Relaxed structures from a DFT study of the N-terminated rock-salt TiN(111) / fcc Ir(111) junction

They can include metastable forms and reference structures, such as a clean host or a free molecule. Learned potentials proposed many of the starting structures, and made any amorphous part.

One of the parted halves (Ir80), relaxed in r2SCAN with the first 32 atoms held:
80
Lattice="10.8326 0 0 -5.4163 9.3813 0 0 0 34" pbc="T T F"
Ir 1.755 0.401 24.551
Ir 4.463 0.401 24.551
Ir 7.172 0.401 24.551
Ir 9.88 0.401 24.551
Ir 0.401 2.747 24.551
Ir 3.109 2.747 24.551
Ir 5.817 2.747 24.551
Ir 8.526 2.747 24.551
Ir -0.953 5.092 24.551
Ir 1.755 5.092 24.551
Ir 4.463 5.092 24.551
Ir 7.172 5.092 24.551
Ir -2.307 7.437 24.551
Ir 0.401 7.437 24.551
Ir 3.109 7.437 24.551
Ir 5.817 7.437 24.551
Ir -0.953 1.965 26.776
Ir 1.755 1.965 26.776
Ir 4.463 1.965 26.776
Ir 7.172 1.965 26.776
Ir -2.307 4.31 26.776
Ir 0.401 4.31 26.776
Ir 3.109 4.31 26.776
Ir 5.817 4.31 26.776
Ir -3.661 6.656 26.776
Ir -0.953 6.656 26.776
Ir 1.755 6.656 26.776
Ir 4.463 6.656 26.776
Ir -5.015 9.001 26.776
Ir -2.307 9.001 26.776
Ir 0.401 9.001 26.776
Ir 3.109 9.001 26.776
Ir 1.757 0.4 17.94
Ir 4.465 0.4 17.94
Ir 7.173 0.4 17.94
Ir 9.882 0.401 17.94
Ir 0.403 2.746 17.94
Ir 3.111 2.746 17.939
Ir 5.819 2.746 17.94
Ir 8.528 2.745 17.94
Ir -0.952 5.091 17.94
Ir 1.757 5.091 17.939
Ir 4.465 5.091 17.94
Ir 7.174 5.091 17.941
Ir -2.306 7.436 17.941
Ir 0.403 7.436 17.94
Ir 3.111 7.437 17.94
Ir 5.82 7.436 17.941
Ir -0.949 1.968 20.118
Ir 1.759 1.968 20.118
Ir 4.467 1.968 20.117
Ir 7.175 1.968 20.118
Ir -2.304 4.313 20.119
Ir 0.405 4.314 20.118
Ir 3.113 4.313 20.117
Ir 5.821 4.313 20.118
Ir -3.658 6.658 20.119
Ir -0.949 6.659 20.118
Ir 1.759 6.659 20.118
Ir 4.466 6.659 20.118
Ir -5.012 9.004 20.118
Ir -2.303 9.004 20.118
Ir 0.404 9.004 20.118
Ir 3.113 9.004 20.118
Ir 0.403 1.185 22.339
Ir 3.111 1.185 22.339
Ir 5.819 1.185 22.339
Ir 8.527 1.185 22.339
Ir -0.952 3.53 22.339
Ir 1.757 3.53 22.339
Ir 4.465 3.53 22.339
Ir 7.173 3.53 22.339
Ir -2.305 5.875 22.339
Ir 0.403 5.875 22.339
Ir 3.111 5.875 22.339
Ir 5.819 5.875 22.339
Ir -3.66 8.221 22.339
Ir -0.952 8.221 22.339
Ir 1.757 8.221 22.339
Ir 4.465 8.221 22.339
